Relaxed surfaces of Zr2Co2Pb (P4/mbm)

Miller indices refer to the conventional cell with roughly a = 7.2 Å, c = 3.4 Å. A slab's termination, or an adsorbate's site, needn't be the most stable one. Unless it was free, the lattice is the bulk crystal's, which may come from another functional.

A (110) slab (8 Co, 4 Pb and 8 Zr atoms, net moment 1.2 μB), relaxed in RPBE:
20
Lattice="3.3064 0 0 0 10.4571 0 0 0 25.4571" pbc="T T F"
Pb 0 10.414 7.426
Zr 1.653 2.593 8.62
Co 0 7.951 8.84
Zr 1.653 6.155 10.031
Co 0 1.317 10.078
Co 0 3.945 10.069
Zr 1.653 9.498 10.148
Co 0 7.79 11.44
Zr 1.653 2.614 11.848
Pb 0 5.237 12.701
Pb 0 0.008 12.756
Zr 1.653 7.842 13.609
Co 0 2.561 14.018
Zr 1.653 4.27 15.309
Zr 1.653 0.926 15.426
Co 0 6.546 15.379
Co 0 9.174 15.388
Co 0 2.723 16.617
Zr 1.653 7.822 16.837
Pb 0 5.186 18.032

A (110) slab with H added as an adsorbate (16 Co, 1 H, 8 Pb and 16 Zr atoms, net moment 0.9 μB), relaxed in RPBE with the first 22 atoms held:
41
Lattice="6.6127 0 0 0 10.4571 0 0 0 25.4571" pbc="T T F"
Pb 0 10.414 6.176
Pb 3.306 10.414 6.176
Zr 1.653 2.593 7.37
Zr 4.96 2.593 7.37
Co 0 7.951 7.59
Co 3.306 7.951 7.59
Co 0 1.317 8.828
Co 3.306 1.317 8.828
Co 0 3.945 8.819
Co 3.306 3.945 8.819
Zr 1.653 6.155 8.781
Zr 4.96 6.155 8.781
Zr 1.653 9.498 8.898
Zr 4.96 9.498 8.898
Co 0 7.79 10.19
Co 3.306 7.79 10.19
Zr 1.653 2.614 10.598
Zr 4.96 2.614 10.598
Pb 0 0.008 11.506
Pb 3.306 0.008 11.506
Pb 0 5.237 11.451
Pb 3.306 5.237 11.451
Zr 1.659 7.842 12.333
Zr 4.954 7.842 12.333
Co 3.306 2.591 12.741
Co 0 2.563 12.764
Zr 1.653 4.269 14.043
Zr 4.96 4.269 14.043
Zr 1.668 0.938 14.146
Zr 4.945 0.938 14.146
Co 3.306 6.518 14.125
Co 0 6.568 14.1
Co 3.306 9.143 14.106
Co 0 9.166 14.252
Co 3.306 2.694 15.35
H 0 10.425 15.253
Co 0 2.75 15.366
Zr 1.668 7.776 15.586
Zr 4.945 7.776 15.586
Pb 3.306 5.146 16.797
Pb 0 5.186 16.767

A (110) slab with H added as an adsorbate (16 Co, 1 H, 8 Pb and 16 Zr atoms, net moment 1.7 μB), relaxed in RPBE with the first 22 atoms held:
41
Lattice="6.6127 0 0 0 10.4571 0 0 0 25.4571" pbc="T T F"
Pb 0 10.414 6.176
Pb 3.306 10.414 6.176
Zr 1.653 2.593 7.37
Zr 4.96 2.593 7.37
Co 0 7.951 7.59
Co 3.306 7.951 7.59
Co 0 1.317 8.828
Co 3.306 1.317 8.828
Co 0 3.945 8.819
Co 3.306 3.945 8.819
Zr 1.653 6.155 8.781
Zr 4.96 6.155 8.781
Zr 1.653 9.498 8.898
Zr 4.96 9.498 8.898
Co 0 7.79 10.19
Co 3.306 7.79 10.19
Zr 1.653 2.614 10.598
Zr 4.96 2.614 10.598
Pb 0 0.008 11.506
Pb 3.306 0.008 11.506
Pb 0 5.237 11.451
Pb 3.306 5.237 11.451
Zr 1.655 7.838 12.326
Zr 4.957 7.838 12.326
Co 0 2.563 12.803
Co 3.306 2.558 12.779
Zr 1.657 4.271 14.031
Zr 4.956 4.271 14.031
Co 0 6.543 14.093
Co 3.306 6.543 14.119
Co 0 9.146 14.08
Co 3.306 9.17 14.116
Zr 1.625 0.914 14.186
Zr 4.988 0.914 14.186
Co 3.306 2.745 15.367
Co 0 2.697 15.488
H 0 1.055 15.626
Zr 1.657 7.819 15.559
Zr 4.956 7.819 15.559
Pb 0 5.194 16.711
Pb 3.306 5.187 16.773

A (110) slab with H added as an adsorbate (16 Co, 1 H, 8 Pb and 16 Zr atoms, net moment 2.3 μB), relaxed in RPBE with the first 22 atoms held:
41
Lattice="6.6127 0 0 0 10.4571 0 0 0 25.4571" pbc="T T F"
Pb 0 10.414 6.176
Pb 3.306 10.414 6.176
Zr 1.653 2.593 7.37
Zr 4.96 2.593 7.37
Co 0 7.951 7.59
Co 3.306 7.951 7.59
Co 0 1.317 8.828
Co 3.306 1.317 8.828
Co 0 3.945 8.819
Co 3.306 3.945 8.819
Zr 1.653 6.155 8.781
Zr 4.96 6.155 8.781
Zr 1.653 9.498 8.898
Zr 4.96 9.498 8.898
Co 0 7.79 10.19
Co 3.306 7.79 10.19
Zr 1.653 2.614 10.598
Zr 4.96 2.614 10.598
Pb 0 0.008 11.506
Pb 3.306 0.008 11.506
Pb 0 5.237 11.451
Pb 3.306 5.237 11.451
Zr 4.96 7.826 12.333
Zr 1.653 7.851 12.333
Co 0.044 2.583 12.792
Co 3.263 2.583 12.792
Zr 4.96 4.311 14.03
Zr 1.653 0.899 14.124
Zr 4.96 0.927 14.093
Zr 1.653 4.238 14.135
Co 0.065 6.546 14.117
Co 3.241 6.546 14.117
Co 3.32 9.177 14.112
Co 6.599 9.177 14.112
Co 3.451 2.684 15.443
Co 6.468 2.684 15.443
H 1.653 2.477 15.618
Zr 4.96 7.828 15.552
Zr 1.653 7.895 15.577
Pb 3.319 5.256 16.775
Pb 6.6 5.256 16.775
